Relaxed crystal structures

VPd3B (Pm-3m), relaxed in PBE:
{"group": "Pm-3m", "cell": {"a": 4.167}, "sites": [["V", "1a", 0, 0, 0], ["Pd", "3c", 0, 0.5, 0.5], ["B", "1b", 0.5, 0.5, 0.5]]}
